Relaxed structures from a DFT study of a Si dangling bond (backed by three Si, a centre of the Pb family) near the interface of SiO2 on Si0.75Ge0.25(110) strained to Si

They can include metastable forms and reference structures, such as a clean host or a free molecule. Learned potentials proposed many of the starting structures, and made any amorphous part.

A reaction's end (FGe24H5O73Si128), relaxed in r2SCAN:
231
Lattice="10.8886 0 0 0 11.5491 0 -0.1192 0.8476 31.2664" pbc="T T T"
Si 1.509 4.101 0.543
Si 1.493 0.328 0.614
Si 7.934 2.164 0.63
Si 7.969 6.082 0.629
Si 1.464 7.905 0.65
Si 2.863 6.042 0.676
Si 2.727 9.887 0.7
Si 6.634 0.218 0.848
Si 2.9 2.207 0.768
Si 6.685 4.138 0.832
Si 6.714 8.04 0.839
Si 8.077 9.94 0.801
Si 0.006 0.307 2.502
Si 9.496 2.206 2.452
Si 0.02 4.124 2.453
Si 9.497 6.029 2.462
Ge 0.017 7.955 2.568
Si 9.541 9.928 2.617
Si 4.029 6.052 2.709
Si 3.989 9.909 2.689
Si 5.349 0.252 2.778
Si 4.046 2.185 2.783
Ge 5.403 4.126 2.805
Ge 5.396 7.999 2.79
Si 1.239 0.274 4.538
Si 8.161 2.197 4.461
Si 1.285 4.162 4.486
Si 8.201 6.047 4.49
Si 6.785 0.292 4.612
Ge 2.614 2.202 4.641
Si 2.668 6.05 4.6
Si 1.299 7.947 4.608
Ge 2.645 9.905 4.631
Ge 8.185 9.907 4.598
Si 6.856 4.132 4.654
Si 6.824 7.949 4.667
Si 10.851 0.248 6.506
Ge 9.466 2.172 6.476
Ge -0.021 4.153 6.491
Si 4.08 6.045 6.502
Si 9.496 6.09 6.462
Si 10.862 7.982 6.547
Si 5.457 0.26 6.555
Ge 4.075 2.21 6.587
Si 5.47 4.146 6.551
Si 5.433 7.974 6.566
Si 4.081 9.901 6.558
Si 9.511 9.892 6.576
Ge 8.123 6.064 8.421
Ge 1.343 0.269 8.468
Si 6.79 0.268 8.485
Si 2.701 2.223 8.527
Si 8.125 2.192 8.464
Si 1.334 4.109 8.477
Si 6.773 4.104 8.489
Ge 2.717 6.052 8.471
Si 1.337 7.997 8.475
Si 6.748 8.008 8.521
Si 2.737 9.876 8.497
Si 8.145 9.9 8.494
Si 9.488 2.189 10.391
Si -0.013 4.088 10.407
Si 4.075 6.087 10.428
Ge 9.542 6.064 10.397
Si 0.017 8.02 10.43
Si 9.512 9.901 10.412
Si -0.035 11.821 10.436
Ge 5.405 11.816 10.441
Si 4.011 2.203 10.461
Ge 5.416 4.126 10.456
Si 5.429 7.988 10.476
Si 4.034 9.864 10.467
Si 8.134 2.193 12.321
Si 2.677 2.189 12.389
Si 1.317 4.104 12.351
Si 6.783 4.096 12.41
Ge 2.676 6.066 12.352
Ge 8.136 6.055 12.385
Si 1.306 8.021 12.408
Si 6.744 7.994 12.434
Si 2.706 9.901 12.416
Ge 8.163 9.9 12.386
Si 1.342 11.806 12.359
Si 6.776 11.835 12.397
Si 4.06 2.174 14.293
Ge 9.52 2.219 14.254
Si 5.426 4.076 14.329
Si 0.009 4.154 14.3
Ge 4.098 6.068 14.333
Si 9.529 6.065 14.312
Si 5.418 11.825 14.317
Si -0.028 7.982 14.358
Si 5.425 8.034 14.394
Si 4.03 9.921 14.389
Si 9.484 9.868 14.378
Ge 0.016 11.783 14.352
Si 1.457 4.1 16.16
Ge 8.077 6.057 16.204
Si 6.755 11.832 16.248
Si 2.782 2.168 16.252
Ge 8.203 2.195 16.275
Si 6.739 4.09 16.266
Si 2.728 6.035 16.269
Si 8.077 9.908 16.266
Si 1.353 11.85 16.344
Ge 1.307 7.974 16.369
Si 6.687 8.02 16.391
Si 2.713 9.925 16.38
Si 0.186 4.197 18.077
Si 9.519 5.945 18.06
Si 4.135 2.179 18.195
Si 9.665 2.328 18.188
Si 5.447 4.119 18.244
Si 4.028 5.993 18.213
Si 9.411 9.969 18.175
Si 5.463 11.789 18.214
Si 10.671 7.977 18.261
Si -0.037 11.813 18.271
Si 5.287 7.945 18.373
Si 4.001 9.975 18.387
O 8.623 2.757 19.395
O 8.604 5.512 19.369
F 3.135 2.16 19.472
O 1.025 4.354 19.5
O 6.451 11.733 19.532
O 6.387 4.12 19.607
O 3.096 5.988 19.569
O 8.533 10.097 19.571
O 0.836 11.57 19.643
O 6.102 7.676 19.802
O 3.127 10.282 19.761
Si 7.967 4.136 19.948
Si 1.907 5.339 20.443
Si 0.286 7.931 20.547
Si 7.433 10.861 20.471
Si 1.777 10.656 20.595
O 1.013 6.553 21.028
O 1.093 9.255 21.022
H 9.848 7.972 21.192
Si 6.11 8.195 21.33
O 6.646 9.722 21.31
O 8.277 4.135 21.508
O 8.094 11.897 21.519
O 2.504 4.514 21.683
O 4.628 8.222 21.999
O 1.979 11.473 21.963
O 6.99 7.22 22.3
O 3.13 2.107 22.624
O 4.967 4.001 22.583
Si 3.372 3.699 22.747
Si 7.713 0.846 23.011
O 6.623 2.03 23.007
Si 8.74 4.612 22.959
O 9.196 6.174 23.022
Si 2.105 0.988 23.171
O 9.986 3.733 23.461
Si 8.106 7.286 23.491
O 0.727 1.702 23.641
Si 6.097 3.429 23.609
Si 4.446 8.343 23.607
O 8.419 8.88 23.663
O 9.049 1.287 23.776
O 7.385 4.387 23.841
O 7.026 11.18 23.793
O 3.199 9.279 23.981
Si 10.229 2.3 24.182
O 4.131 6.868 24.219
O 5.82 8.939 24.244
O 2.949 4.08 24.275
Si 7.229 9.725 24.415
O 2.689 11.777 24.482
H 0.362 9.212 24.832
O 0.781 10.075 24.834
Si 2.381 10.263 24.976
O 5.351 3.279 25.05
O 7.83 6.862 25.053
Si 3.906 3.812 25.564
O 10.139 2.542 25.79
Si 3.623 6.705 25.754
O 2.019 6.968 25.853
O 7.587 9.93 25.979
O 10.301 7.168 26.116
O 9.085 4.893 26.334
O 4.018 5.243 26.325
Si 8.821 6.488 26.283
H 6.677 0.721 26.492
O 3.264 2.695 26.522
O 2.858 10.014 26.511
O 4.387 7.853 26.585
Si 0.815 7.042 26.926
Si 9.471 3.447 26.953
Si 6.766 10.903 27.001
O 5.301 10.292 27.197
Si 4.072 9.278 27.287
O 8.132 2.809 27.616
O 8.152 7.05 27.638
O 1.377 1.316 27.789
Si 2.653 2.288 27.947
O 0.881 5.761 27.883
O 1.015 8.31 27.894
O 10.478 3.59 28.218
O 7.477 10.89 28.454
O 9.867 12.04 28.547
O 2.178 3.635 28.722
O 9.685 9.438 28.708
O 3.742 1.491 28.845
Si 0.796 4.469 28.825
O 3.851 8.887 28.847
O 7.386 4.962 28.922
Si 7.457 3.362 28.983
Si 7.434 6.561 28.992
Si 0.541 12.134 28.959
O 5.933 2.849 29.07
O 5.927 7.157 29.08
Si 0.359 9.192 29.059
O 1.114 10.625 29.129
Si 8.936 10.823 29.093
Si 4.768 7.995 29.848
Si 4.806 2.071 29.914
O 8.31 2.917 30.302
O 8.324 6.989 30.292
O 0.662 1.343 30.389
O 0.551 4.877 30.372
O 0.477 8.523 30.525
O 3.789 6.983 30.653
O 8.872 10.915 30.702
O 5.523 0.911 30.781
H 3.555 10.751 30.829
O 4.005 3.059 30.915
O 5.513 9.01 30.861
H 5.591 5.034 30.983

A reaction's end (FGe24H6O73Si128, net moment 1 μB), relaxed in HSE06:
232
Lattice="10.8886 0 0 0 11.5491 0 -0.1192 0.8476 31.2664" pbc="T T T"
Si 1.498 0.324 0.641
Si 1.51 4.097 0.553
Si 7.966 6.084 0.641
Si 7.935 2.169 0.653
Si 2.862 6.041 0.683
Si 1.466 7.904 0.665
Si 2.729 9.884 0.726
Si 2.902 2.206 0.786
Si 8.065 9.943 0.81
Si 6.628 0.226 0.864
Si 6.686 4.141 0.852
Si 6.709 8.038 0.852
Si 0.002 0.307 2.516
Si 9.496 2.207 2.469
Si 0.017 4.125 2.459
Si 9.494 6.027 2.471
Ge 0.013 7.954 2.579
Si 9.539 9.93 2.619
Si 4.026 6.051 2.718
Si 3.99 9.91 2.71
Si 5.347 0.252 2.793
Si 4.05 2.185 2.796
Ge 5.404 4.129 2.824
Ge 5.393 7.998 2.804
Si 1.234 0.273 4.549
Si 8.16 2.197 4.471
Si 1.283 4.166 4.489
Si 8.203 6.047 4.498
Si 6.786 0.293 4.622
Ge 2.609 2.203 4.647
Si 2.667 6.05 4.606
Si 1.299 7.946 4.617
Ge 2.643 9.906 4.647
Ge 8.185 9.907 4.602
Si 6.861 4.134 4.67
Si 6.826 7.947 4.677
Si 10.85 0.246 6.514
Ge 9.466 2.172 6.483
Ge -0.021 4.154 6.494
Si 4.082 6.045 6.503
Si 9.497 6.093 6.465
Si 5.459 0.26 6.562
Ge 4.077 2.211 6.588
Si 5.471 4.148 6.559
Si -0.026 7.983 6.553
Si 5.433 7.974 6.572
Si 4.084 9.901 6.568
Si 9.512 9.891 6.579
Ge 8.122 6.067 8.42
Ge 1.346 0.269 8.474
Si 6.793 0.268 8.488
Si 2.702 2.224 8.525
Si 8.125 2.192 8.469
Si 1.335 4.109 8.478
Si 6.776 4.104 8.494
Ge 2.717 6.053 8.471
Si 1.338 8.001 8.476
Si 6.747 8.011 8.524
Si 2.74 9.876 8.503
Si 8.146 9.9 8.493
Si 9.487 2.188 10.392
Si -0.014 4.085 10.403
Si 4.08 6.089 10.425
Ge 9.545 6.066 10.394
Si 0.019 8.025 10.428
Si 9.513 9.903 10.406
Si -0.036 11.822 10.44
Ge 5.407 11.818 10.441
Si 4.012 2.204 10.453
Ge 5.418 4.126 10.459
Si 5.431 7.991 10.477
Si 4.038 9.865 10.468
Si 8.134 2.195 12.321
Si 1.319 4.1 12.339
Ge 2.675 6.065 12.343
Si 2.679 2.189 12.374
Si 6.783 4.095 12.415
Ge 8.137 6.056 12.381
Si 1.316 8.027 12.398
Si 6.745 7.995 12.432
Si 2.712 9.905 12.413
Ge 8.164 9.903 12.379
Si 1.345 11.807 12.36
Si 6.775 11.839 12.401
Si 4.05 2.175 14.28
Ge 9.524 2.219 14.253
Si 5.425 4.072 14.332
Si 0.014 4.156 14.285
Ge 4.098 6.066 14.322
Si 9.547 6.073 14.294
Si -0.014 7.987 14.342
Si 5.414 11.832 14.319
Si 5.422 8.032 14.386
Si 4.034 9.923 14.383
Si 9.494 9.863 14.362
Ge 0.024 11.783 14.359
Si 1.469 4.104 16.137
Si 2.783 2.17 16.242
Ge 8.102 6.066 16.184
Si 8.062 9.89 16.223
Si 6.761 11.818 16.241
Ge 8.202 2.189 16.273
Si 6.761 4.105 16.254
Si 2.727 6.046 16.259
Ge 1.302 7.982 16.363
Si 6.68 8.01 16.38
Si 2.714 9.928 16.368
Si 1.361 11.851 16.354
Si 0.18 4.201 18.036
Si 4.216 2.197 18.076
Si 9.529 5.962 18.061
Si 9.369 9.968 18.132
Si 9.675 2.318 18.181
Si 5.463 4.136 18.213
Si 4.031 6.001 18.197
Si 5.461 11.791 18.196
Si 10.665 8.002 18.263
Si -0.055 11.775 18.263
Si 5.278 7.959 18.368
Si 3.99 9.992 18.375
O 8.65 2.764 19.391
O 8.61 5.509 19.353
O 1.075 4.289 19.48
O 3.084 5.993 19.548
O 8.498 10.115 19.529
O 6.421 11.744 19.53
O 6.399 4.112 19.573
O 3.111 10.32 19.738
O 0.693 11.35 19.655
H 1.677 2.889 19.793
O 6.084 7.683 19.798
F 2.096 2.042 19.899
Si 7.972 4.135 19.928
Si 1.917 5.341 20.432
Si 0.297 7.927 20.548
Si 7.415 10.87 20.451
Si 1.762 10.604 20.603
O 0.953 6.497 20.983
O 1.209 9.156 21.069
H 9.872 8.01 21.21
Si 6.109 8.2 21.325
O 6.645 9.724 21.292
O 8.266 4.141 21.488
O 8.078 11.897 21.505
O 2.504 4.497 21.66
O 4.633 8.225 22.005
O 1.93 11.459 21.952
O 6.993 7.23 22.294
O 3.099 2.092 22.63
O 4.948 3.971 22.567
Si 3.357 3.677 22.741
Si 8.716 4.607 22.944
Si 7.7 0.833 22.999
O 6.613 2.017 23.008
O 9.179 6.165 23.014
Si 2.067 0.972 23.158
O 9.951 3.719 23.451
Si 8.101 7.282 23.492
O 0.697 1.696 23.631
Si 6.08 3.415 23.596
Si 4.452 8.345 23.61
O 8.422 8.872 23.664
O 9.03 1.271 23.772
O 7.356 4.386 23.814
O 7.015 11.164 23.773
O 3.221 9.295 23.983
Si 10.201 2.292 24.177
O 4.112 6.877 24.219
O 5.832 8.92 24.246
O 2.938 4.079 24.261
Si 7.232 9.719 24.409
O 2.652 11.771 24.471
H 0.39 9.165 24.842
O 0.791 10.033 24.846
O 5.335 3.274 25.036
Si 2.384 10.258 24.978
O 7.839 6.856 25.054
Si 3.893 3.81 25.551
O 10.112 2.541 25.783
Si 3.612 6.706 25.753
O 2.01 6.964 25.868
O 7.595 9.942 25.965
O 10.298 7.154 26.137
O 9.07 4.888 26.341
O 4.01 5.24 26.306
Si 8.816 6.482 26.292
H 6.661 0.721 26.483
O 3.252 2.699 26.514
O 2.879 10.02 26.507
O 4.378 7.846 26.586
Si 0.812 7.043 26.946
Si 9.467 3.448 26.958
Si 6.773 10.904 26.993
O 5.32 10.273 27.2
Si 4.083 9.274 27.287
O 8.141 2.812 27.645
O 8.142 7.042 27.645
O 1.392 1.314 27.817
Si 2.662 2.296 27.949
O 0.889 5.777 27.914
O 1.007 8.318 27.902
O 10.493 3.6 28.202
O 7.499 10.903 28.434
O 9.885 12.041 28.572
O 2.186 3.643 28.714
O 9.692 9.445 28.732
O 3.766 1.515 28.838
Si 0.804 4.47 28.83
O 3.867 8.883 28.846
O 7.395 4.964 28.943
Si 7.469 3.368 29.011
Si 7.433 6.56 29.006
Si 0.557 12.131 28.983
O 5.948 2.86 29.103
O 5.927 7.148 29.095
Si 0.364 9.196 29.075
O 1.124 10.623 29.147
Si 8.941 10.831 29.102
Si 4.81 2.085 29.928
Si 4.77 7.991 29.856
O 8.319 2.93 30.331
O 8.318 6.992 30.305
O 0.678 1.331 30.413
O 0.562 4.858 30.38
O 0.488 8.527 30.537
O 3.784 6.989 30.662
O 8.842 10.92 30.705
O 5.517 0.926 30.801
O 3.993 3.061 30.924
O 5.515 9 30.871
H 3.561 10.751 30.859
H 5.589 5.03 31.005

A reaction's end (FGe24H6O73Si128, net moment 1 μB), relaxed in HSE06:
232
Lattice="10.8886 0 0 0 11.5491 0 -0.1192 0.8476 31.2664" pbc="T T T"
Si 1.496 0.324 0.639
Si 1.51 4.098 0.554
Si 7.963 6.085 0.641
Si 7.932 2.17 0.655
Si 2.861 6.043 0.684
Si 1.464 7.905 0.664
Si 2.727 9.885 0.725
Si 2.899 2.207 0.79
Si 6.707 8.04 0.849
Si 8.062 9.945 0.809
Si 6.625 0.227 0.866
Si 6.682 4.142 0.852
Si -0.001 0.31 2.514
Si 9.494 2.209 2.469
Si 0.015 4.128 2.458
Si 9.491 6.029 2.471
Ge 0.011 7.957 2.578
Si 9.536 9.932 2.619
Si 4.023 6.054 2.718
Si 3.987 9.912 2.709
Si 5.343 0.254 2.794
Si 4.047 2.187 2.8
Ge 5.4 4.132 2.824
Ge 5.39 8.001 2.802
Si 1.231 0.277 4.545
Si 8.156 2.2 4.469
Si 1.281 4.169 4.487
Si 8.199 6.05 4.497
Si 6.782 0.297 4.623
Si 2.663 6.054 4.606
Si 1.294 7.949 4.616
Ge 2.639 9.909 4.646
Ge 8.182 9.911 4.602
Ge 2.606 2.206 4.652
Si 6.857 4.137 4.668
Si 6.824 7.951 4.676
Si 10.846 0.251 6.508
Ge 9.462 2.176 6.479
Ge -0.025 4.158 6.489
Si 4.079 6.051 6.502
Si 9.494 6.097 6.464
Si 5.455 0.264 6.562
Ge 4.073 2.215 6.596
Si 5.466 4.153 6.558
Si 5.431 7.979 6.57
Si 10.857 7.988 6.552
Si 4.08 9.905 6.566
Si 9.508 9.896 6.58
Ge 8.118 6.071 8.419
Ge 1.342 0.275 8.466
Si 6.788 0.274 8.488
Si 2.698 2.229 8.538
Si 8.12 2.197 8.464
Si 1.331 4.114 8.47
Si 6.77 4.108 8.491
Ge 2.712 6.059 8.469
Si 1.332 8.006 8.474
Si 6.745 8.016 8.52
Si 2.735 9.88 8.499
Si 8.142 9.907 8.496
Si 9.483 2.195 10.385
Si -0.016 4.091 10.392
Si 4.076 6.096 10.422
Ge 9.541 6.07 10.393
Si 0.013 8.032 10.427
Si 9.507 9.912 10.412
Si -0.038 11.829 10.429
Ge 5.4 11.824 10.441
Si 4.005 2.21 10.475
Ge 5.411 4.131 10.455
Si 5.427 7.997 10.471
Si 4.033 9.869 10.463
Si 8.129 2.2 12.312
Si 1.319 4.112 12.323
Ge 2.678 6.075 12.343
Si 1.347 11.811 12.341
Si 2.673 2.196 12.41
Si 6.775 4.097 12.407
Ge 8.126 6.063 12.376
Si 1.31 8.032 12.395
Si 6.739 8.004 12.424
Si 2.71 9.909 12.409
Ge 8.154 9.911 12.386
Si 6.762 11.852 12.402
Ge 9.53 2.223 14.232
Si 0.001 4.173 14.249
Si 4.044 2.191 14.33
Si 5.42 4.081 14.327
Ge 4.107 6.082 14.321
Si 9.529 6.082 14.292
Si -0.018 7.988 14.341
Ge 0.017 11.779 14.321
Si 5.404 11.84 14.326
Si 5.432 8.049 14.385
Si 4.032 9.928 14.379
Si 9.487 9.864 14.369
Si 1.44 4.143 16.096
Si 6.767 4.1 16.234
Ge 8.089 6.072 16.189
Si 6.779 11.827 16.225
Ge 8.217 2.198 16.253
Si 2.741 6.045 16.255
Si 8.091 9.905 16.261
Si 1.338 11.818 16.311
Si 2.707 2.176 16.421
Ge 1.314 7.977 16.352
Si 6.69 8.028 16.384
Si 2.72 9.922 16.365
H 2.023 2.349 17.866
Si 0.201 4.216 18.03
Si 9.534 5.955 18.042
Si 4.256 2.168 18.244
Si 9.693 2.339 18.152
Si 5.5 4.138 18.207
Si 4.048 5.982 18.195
Si 10.68 7.982 18.238
Si 9.422 9.969 18.176
Si -0.032 11.811 18.243
Si 5.512 11.755 18.192
Si 5.285 7.947 18.365
Si 4.006 9.98 18.371
O 8.666 2.778 19.365
O 1.05 4.373 19.447
O 8.641 5.529 19.363
O 6.493 11.675 19.506
O 6.433 4.149 19.569
O 3.15 5.944 19.566
O 8.574 10.072 19.59
O 0.861 11.587 19.603
F 3.46 2.154 19.651
O 3.143 10.307 19.744
O 6.09 7.682 19.797
Si 8.006 4.149 19.925
Si 1.929 5.329 20.416
Si 0.311 7.932 20.518
Si 7.463 10.832 20.474
Si 1.785 10.672 20.567
O 1.058 6.564 20.983
O 1.109 9.264 20.972
H 9.888 7.956 21.186
Si 6.115 8.183 21.33
O 6.672 9.7 21.311
O 8.301 4.128 21.485
O 8.095 11.885 21.521
O 2.479 4.497 21.671
O 1.951 11.475 21.946
O 4.637 8.22 22.002
O 6.989 7.207 22.3
O 3.089 2.099 22.629
O 4.943 3.97 22.561
Si 3.348 3.684 22.734
Si 8.726 4.6 22.946
Si 7.699 0.83 23.008
O 6.611 2.013 22.999
O 9.185 6.159 23.019
Si 2.07 0.975 23.165
O 9.956 3.715 23.471
Si 8.101 7.27 23.495
O 0.691 1.68 23.642
Si 6.076 3.413 23.586
Si 4.45 8.339 23.607
O 8.416 8.862 23.665
O 9.022 1.271 23.791
O 7.356 4.382 23.8
O 7.011 11.16 23.779
O 3.215 9.289 23.974
Si 10.201 2.285 24.191
O 4.11 6.873 24.218
O 5.826 8.915 24.248
O 2.941 4.077 24.263
Si 7.228 9.711 24.41
O 2.659 11.767 24.472
H 0.393 9.163 24.822
O 0.792 10.032 24.846
O 5.339 3.271 25.03
Si 2.385 10.253 24.974
O 7.838 6.846 25.057
Si 3.897 3.807 25.548
O 10.117 2.532 25.797
Si 3.613 6.7 25.753
O 2.012 6.96 25.871
O 7.592 9.934 25.966
O 10.298 7.149 26.137
O 9.07 4.882 26.346
O 4.014 5.236 26.306
Si 8.817 6.475 26.295
O 3.258 2.696 26.514
O 2.882 10.014 26.503
H 6.659 12.264 26.478
O 4.381 7.841 26.586
Si 0.811 7.04 26.945
Si 9.468 3.442 26.965
Si 6.772 10.9 26.991
O 5.32 10.269 27.204
Si 4.084 9.268 27.285
O 8.144 7.039 27.646
O 8.139 2.808 27.65
O 1.394 1.313 27.814
Si 2.663 2.295 27.947
O 0.887 5.775 27.915
O 1.005 8.316 27.901
O 10.49 3.597 28.211
O 7.499 10.905 28.432
O 9.886 12.041 28.571
O 2.186 3.642 28.713
O 9.691 9.446 28.733
O 3.764 1.514 28.841
Si 0.804 4.469 28.831
O 3.863 8.879 28.845
O 7.394 4.963 28.947
Si 7.467 3.368 29.014
Si 7.434 6.559 29.007
Si 0.558 12.13 28.98
O 5.945 2.861 29.107
O 5.927 7.148 29.096
Si 0.363 9.195 29.073
O 1.124 10.622 29.145
Si 8.941 10.832 29.101
Si 4.807 2.085 29.931
Si 4.769 7.99 29.856
O 8.316 2.929 30.334
O 8.318 6.992 30.307
O 0.679 1.331 30.41
O 0.564 4.858 30.382
O 0.487 8.528 30.536
O 3.784 6.989 30.664
O 8.839 10.923 30.704
O 5.514 0.926 30.803
O 3.99 3.06 30.928
O 5.513 9.002 30.869
H 3.558 10.752 30.858
H 5.586 5.029 31.005

A reaction's end (FGe24H5O73Si128), relaxed in HSE06:
231
Lattice="10.8886 0 0 0 11.5491 0 -0.1192 0.8476 31.2664" pbc="T T T"
Si 1.499 0.324 0.641
Si 1.51 4.098 0.554
Si 7.966 6.084 0.641
Si 7.935 2.17 0.654
Si 2.862 6.042 0.684
Si 1.466 7.905 0.666
Si 2.729 9.885 0.726
Si 2.901 2.207 0.789
Si 8.065 9.943 0.811
Si 6.629 0.226 0.867
Si 6.685 4.141 0.852
Si 6.709 8.039 0.851
Si 0.002 0.308 2.516
Si 9.497 2.208 2.469
Si 0.018 4.126 2.461
Si 9.493 6.027 2.471
Ge 0.013 7.955 2.58
Si 9.539 9.93 2.62
Si 4.026 6.051 2.718
Si 3.99 9.91 2.71
Si 5.346 0.252 2.795
Si 4.049 2.185 2.799
Ge 5.403 4.13 2.824
Ge 5.393 7.998 2.804
Si 1.234 0.273 4.548
Si 8.16 2.197 4.471
Si 1.283 4.166 4.491
Si 8.202 6.047 4.498
Si 6.785 0.294 4.623
Si 2.666 6.051 4.607
Si 1.298 7.946 4.617
Ge 2.642 9.906 4.647
Ge 8.185 9.908 4.603
Ge 2.609 2.203 4.65
Si 6.86 4.134 4.669
Si 6.826 7.947 4.677
Si 10.849 0.246 6.512
Ge 9.465 2.172 6.482
Ge -0.021 4.154 6.495
Si 4.082 6.046 6.503
Si 9.497 6.093 6.465
Si 5.459 0.26 6.562
Ge 4.077 2.211 6.592
Si 5.47 4.149 6.558
Si 5.433 7.974 6.572
Si 10.861 7.983 6.553
Si 4.084 9.901 6.567
Si 9.511 9.891 6.581
Ge 8.122 6.066 8.42
Ge 1.346 0.269 8.47
Si 6.792 0.268 8.488
Si 2.701 2.224 8.53
Si 8.123 2.192 8.467
Si 1.335 4.109 8.479
Si 6.774 4.104 8.492
Ge 2.717 6.054 8.47
Si 1.338 8.001 8.475
Si 6.747 8.011 8.524
Si 2.74 9.875 8.501
Si 8.145 9.9 8.495
Si 9.488 2.189 10.388
Si -0.012 4.086 10.405
Si 4.077 6.09 10.426
Ge 9.546 6.066 10.393
Si 0.019 8.025 10.427
Si 9.513 9.902 10.408
Si -0.036 11.822 10.434
Ge 5.404 11.816 10.44
Si 4.01 2.204 10.461
Ge 5.415 4.127 10.455
Si 5.43 7.99 10.477
Si 4.035 9.862 10.467
Si 8.134 2.195 12.314
Si 1.318 4.103 12.345
Ge 2.675 6.069 12.347
Si 2.675 2.188 12.384
Si 6.785 4.096 12.405
Ge 8.137 6.056 12.379
Si 1.306 8.026 12.402
Si 6.744 7.995 12.432
Si 2.708 9.902 12.412
Ge 8.164 9.901 12.382
Si 1.344 11.805 12.351
Si 6.778 11.837 12.394
Ge 9.526 2.22 14.242
Si 4.062 2.173 14.282
Si 5.425 4.075 14.315
Si 0.013 4.157 14.292
Ge 4.101 6.07 14.325
Si 9.534 6.068 14.302
Si -0.025 7.984 14.349
Ge 0.019 11.781 14.342
Si 5.419 11.826 14.309
Si 5.426 8.039 14.389
Si 4.031 9.923 14.38
Si 9.485 9.865 14.373
Si 1.464 4.101 16.146
Si 2.785 2.168 16.236
Si 6.745 4.09 16.242
Ge 8.075 6.062 16.186
Si 6.757 11.831 16.235
Ge 8.206 2.195 16.261
Si 2.731 6.037 16.262
Si 8.075 9.908 16.256
Si 1.36 11.85 16.329
Ge 1.307 7.975 16.36
Si 6.684 8.024 16.387
Si 2.713 9.926 16.367
Si 9.52 5.944 18.039
Si 0.192 4.202 18.06
Si 4.149 2.179 18.17
Si 9.675 2.332 18.168
Si 5.462 4.117 18.215
Si 4.037 5.984 18.201
Si 10.662 7.98 18.246
Si 9.411 9.977 18.162
Si 5.465 11.783 18.198
Si -0.031 11.817 18.25
Si 5.279 7.946 18.369
Si 3.996 9.977 18.374
O 8.612 5.504 19.345
F 3.16 2.173 19.448
O 8.644 2.756 19.381
O 1.022 4.363 19.484
O 6.445 11.722 19.518
O 6.403 4.109 19.571
O 3.118 5.949 19.559
O 8.542 10.119 19.558
O 0.837 11.578 19.622
O 3.122 10.296 19.743
O 6.087 7.682 19.799
Si 7.978 4.131 19.925
Si 1.912 5.333 20.428
Si 0.293 7.933 20.526
Si 7.433 10.864 20.459
Si 1.772 10.665 20.575
O 1.038 6.565 20.996
O 1.093 9.261 20.988
H 9.866 7.961 21.188
Si 6.112 8.197 21.327
O 6.658 9.717 21.293
O 8.275 4.136 21.485
O 8.077 11.902 21.512
O 2.484 4.513 21.681
O 1.954 11.473 21.949
O 4.637 8.23 22.005
O 6.992 7.225 22.297
O 3.086 2.105 22.611
O 4.942 3.976 22.57
Si 3.347 3.69 22.74
Si 8.719 4.605 22.942
Si 7.696 0.836 23.006
O 6.608 2.018 23.01
O 9.181 6.163 23.013
Si 2.072 0.982 23.161
O 9.95 3.716 23.457
Si 8.103 7.279 23.492
O 0.695 1.688 23.638
Si 6.076 3.419 23.595
Si 4.451 8.347 23.609
O 8.421 8.87 23.664
O 9.025 1.272 23.782
O 7.355 4.388 23.807
O 7.012 11.163 23.775
O 3.219 9.299 23.979
Si 10.201 2.29 24.183
O 4.109 6.88 24.218
O 5.83 8.92 24.249
O 2.937 4.07 24.269
Si 7.232 9.717 24.41
O 2.668 11.78 24.47
H 0.388 9.191 24.822
O 0.795 10.055 24.844
O 5.339 3.277 25.039
Si 2.39 10.268 24.976
O 7.841 6.854 25.054
Si 3.896 3.81 25.555
O 10.115 2.539 25.789
Si 3.611 6.706 25.752
O 2.01 6.964 25.868
O 7.597 9.941 25.965
O 10.298 7.152 26.14
O 9.069 4.886 26.343
O 4.011 5.242 26.307
Si 8.817 6.48 26.293
H 6.664 0.72 26.481
O 3.26 2.7 26.522
O 2.884 10.025 26.504
O 4.378 7.848 26.586
Si 0.812 7.044 26.946
Si 9.468 3.447 26.961
Si 6.776 10.904 26.992
O 5.323 10.274 27.2
Si 4.085 9.275 27.286
O 8.141 2.811 27.648
O 8.141 7.041 27.645
O 1.394 1.315 27.817
O 0.891 5.779 27.917
O 1.008 8.319 27.901
Si 2.663 2.296 27.953
O 10.493 3.602 28.206
O 7.5 10.904 28.434
O 9.886 12.041 28.573
O 2.185 3.643 28.719
O 9.693 9.446 28.734
O 3.763 1.513 28.845
Si 0.804 4.472 28.832
O 3.867 8.886 28.846
O 7.392 4.963 28.945
Si 7.468 3.368 29.013
Si 7.432 6.56 29.006
Si 0.558 12.131 28.983
O 5.947 2.858 29.105
O 5.926 7.149 29.095
Si 0.365 9.196 29.075
O 1.126 10.624 29.148
Si 8.942 10.831 29.103
Si 4.81 2.084 29.932
Si 4.77 7.993 29.856
O 8.319 2.93 30.332
O 8.317 6.991 30.306
O 0.678 1.332 30.413
O 0.561 4.859 30.383
O 0.489 8.528 30.537
O 3.783 6.992 30.662
O 8.842 10.921 30.705
O 5.517 0.924 30.804
O 3.995 3.061 30.929
O 5.515 9.001 30.872
H 3.56 10.751 30.859
H 5.588 5.031 31.005
